Relaxed structures: R-3 MgTiO3(0001) on P41212 SiO2(101)

2 cells of MgTiO3(0001) on 1 of SiO2(101), with [1-210] along [010]; the film is strained by −1.8% and −3.2% in the plane and +1.9% along its normal. The learned potential PET-MAD placed the film on the substrate, for up to three pairs of terminations. DFT then relaxed up to 6 Å on each side of the interface, with the rest of the substrate held and the rest of the film rigid, and the same atoms of each slab alone.

The interface (16 Mg, 88 O, 20 Si and 16 Ti atoms), relaxed in r2SCAN+rVV10:
140
Lattice="4.9536 0 0 0 8.4577 0 0 0 53.76" pbc="T T F"
O 3.907 5.023 7.018
Si 4.208 5.911 8.234
O 3.921 7.579 8.172
O 0.823 5.942 8.774
O 2.117 0.856 8.984
O 4.556 1.629 8.983
Si 1.109 2.041 9.091
Si 3.637 0.254 9.219
O 1.571 3.469 9.436
O 3.326 5.465 9.595
Si 1.78 5.123 9.728
O 3.789 8.297 10.762
O 1.321 5.317 11.253
Si 3.987 0.318 12.299
O 3.653 1.9 12.301
O 0.569 0.077 12.731
Si 0.964 4.868 12.742
O 4.385 4.381 12.835
O 1.908 3.646 13.208
Si 3.441 3.158 13.301
O 3.046 7.95 13.312
O 1.174 6.131 13.721
Si 1.513 7.708 13.745
O 3.779 2.687 14.806
O 1.302 8.242 15.252
Si 3.989 3.22 16.312
O 3.651 4.797 16.337
O 0.569 2.978 16.746
O 4.385 7.282 16.85
Si 0.964 7.77 16.757
O 1.908 6.547 17.223
O 3.046 2.393 17.327
Si 3.441 6.06 17.316
O 1.174 0.575 17.736
Si 1.513 2.152 17.761
O 3.779 5.588 18.821
O 1.302 2.685 19.267
Si 3.989 6.121 20.328
O 3.651 7.698 20.352
Si 0.964 2.213 20.772
O 0.569 5.88 20.761
O 4.385 1.726 20.865
O 1.908 0.991 21.238
Si 3.441 0.503 21.331
O 3.046 5.295 21.342
O 1.168 3.469 21.746
Si 1.512 5.042 21.795
O 3.823 0.107 22.816
O 1.343 5.381 23.371
O 1.037 8.141 24.146
Si 4.473 0.182 24.281
O 4.28 1.778 24.768
Si 1.338 4.971 24.939
O 2.337 3.665 25.157
O 3.539 7.735 25.198
Si 3.817 3.165 25.283
O 4.838 4.342 25.333
Si 1.935 7.811 25.526
O 1.624 6.223 25.849
O 1.51 0.51 26.464
Mg 1.344 0.57 28.332
O 4.689 3.211 28.884
O 2.037 4.842 28.947
O 4.523 0.633 28.999
O 2.338 2.039 28.991
O 4.791 6.33 28.962
O 2.214 7.487 29.02
Mg 3.834 4.785 29.598
Ti 1.345 3.355 29.722
Ti 3.849 7.627 29.814
Ti 1.351 6.243 30.226
Ti 3.852 1.94 30.294
O 2.945 3.422 31.113
O 0.526 4.72 31.095
O 3.05 6.227 31.13
O 3.155 0.499 31.248
O 0.551 2.119 31.194
O 0.42 7.522 31.234
Mg 1.363 0.559 32.162
Mg 3.854 4.787 32.284
Mg 1.362 3.392 32.635
Mg 3.85 7.618 32.691
O 4.815 0.649 33.652
O 2.191 1.825 33.661
O 4.546 3.458 33.66
O 2.338 4.878 33.652
O 4.668 6.053 33.661
O 2.069 7.687 33.66
Ti 3.842 1.968 34.492
Ti 1.366 6.197 34.492
Ti 1.374 0.574 35.089
Ti 3.851 4.802 35.089
O 3.024 0.72 35.919
O 0.4 1.895 35.926
O 3.146 3.315 35.922
O 0.547 4.949 35.919
O 2.877 6.123 35.926
O 0.669 7.544 35.922
Mg 1.371 3.381 36.864
Mg 3.848 7.61 36.864
Mg 3.842 1.981 37.405
Mg 1.365 6.21 37.405
O 4.668 0.415 38.35
O 2.069 2.049 38.349
O 4.815 3.469 38.341
O 2.191 4.644 38.35
O 4.546 6.277 38.349
O 2.338 7.697 38.341
Ti 1.366 0.559 39.18
Ti 3.842 4.788 39.18
Ti 1.374 3.393 39.778
Ti 3.851 7.622 39.778
O 2.877 0.485 40.615
O 0.669 1.906 40.61
O 3.024 3.539 40.608
O 0.4 4.714 40.615
O 3.146 6.135 40.61
O 0.547 7.768 40.608
Mg 3.847 1.974 41.575
Mg 1.37 6.202 41.575
Mg 1.364 0.577 42.08
Mg 3.841 4.805 42.08
O 4.559 0.635 43.057
O 2.312 2.047 43.059
O 4.678 3.268 43.06
O 2.082 4.864 43.057
O 4.789 6.276 43.059
O 2.201 7.496 43.06
Ti 1.368 3.388 43.948
Ti 3.845 7.617 43.948
Ti 3.849 1.99 44.438
Ti 1.372 6.219 44.438
O 3.2 0.521 45.305
O 0.496 2.161 45.307
O 2.878 3.271 45.308
O 0.723 4.75 45.305
O 2.972 6.39 45.307
O 0.401 7.5 45.308
Mg 1.383 0.576 45.754
Mg 3.86 4.805 45.754

The strained slab of R-3 MgTiO3(0001) alone (16 Mg, 48 O and 16 Ti atoms), relaxed in r2SCAN+rVV10:
80
Lattice="4.9536 0 0 0 8.4577 0 0 0 30.24" pbc="T T F"
Mg 1.348 0.058 6.553
Mg 3.825 4.287 6.554
O 4.479 0.114 6.942
O 2.33 1.596 6.941
O 4.716 2.697 6.94
O 2.002 4.342 6.941
O 4.807 5.826 6.941
O 2.24 6.926 6.939
Ti 1.36 2.873 7.813
Ti 3.836 7.102 7.814
Ti 3.842 1.476 8.298
Ti 1.364 5.705 8.299
O 3.126 0 9.196
O 0.534 1.595 9.19
O 2.898 2.821 9.19
O 0.649 4.229 9.196
O 3.011 5.824 9.19
O 0.422 7.05 9.19
Mg 1.368 0.059 10.173
Mg 3.845 4.288 10.173
Mg 1.361 2.891 10.688
Mg 3.838 7.12 10.688
O 4.809 0.151 11.637
O 2.185 1.326 11.646
O 4.54 2.959 11.645
O 2.332 4.379 11.637
O 4.662 5.555 11.646
O 2.063 7.188 11.645
Ti 3.837 1.47 12.477
Ti 1.36 5.698 12.477
Ti 1.368 0.075 13.074
Ti 3.845 4.304 13.074
O 3.019 0.221 13.904
O 0.394 1.396 13.912
O 3.14 2.816 13.907
O 0.542 4.45 13.904
O 2.871 5.625 13.912
O 0.663 7.045 13.907
Mg 1.365 2.882 14.849
Mg 3.842 7.111 14.849
Mg 3.837 1.482 15.39
Mg 1.36 5.711 15.39
O 2.063 1.55 16.334
O 4.809 2.97 16.326
O 2.185 4.145 16.335
O 4.54 5.779 16.334
O 2.332 7.199 16.326
O 4.662 8.374 16.335
Ti 1.36 0.06 17.165
Ti 3.837 4.289 17.165
Ti 1.368 2.894 17.763
Ti 3.845 7.123 17.763
O 0.663 1.407 18.595
O 3.019 3.04 18.593
O 0.394 4.215 18.6
O 3.14 5.636 18.595
O 0.542 7.269 18.593
O 2.871 8.444 18.6
Mg 3.841 1.475 19.56
Mg 1.365 5.704 19.56
Mg 1.358 0.078 20.065
Mg 3.835 4.307 20.065
O 4.553 0.136 21.042
O 2.307 1.548 21.044
O 4.673 2.769 21.045
O 2.076 4.365 21.042
O 4.783 5.777 21.044
O 2.196 6.997 21.045
Ti 1.362 2.889 21.933
Ti 3.839 7.118 21.933
Ti 3.843 1.492 22.423
Ti 1.367 5.721 22.423
O 3.194 0.022 23.29
O 0.49 1.663 23.292
O 2.872 2.772 23.293
O 0.718 4.251 23.29
O 2.967 5.891 23.292
O 0.396 7.001 23.293
Mg 1.377 0.077 23.739
Mg 3.854 4.306 23.739
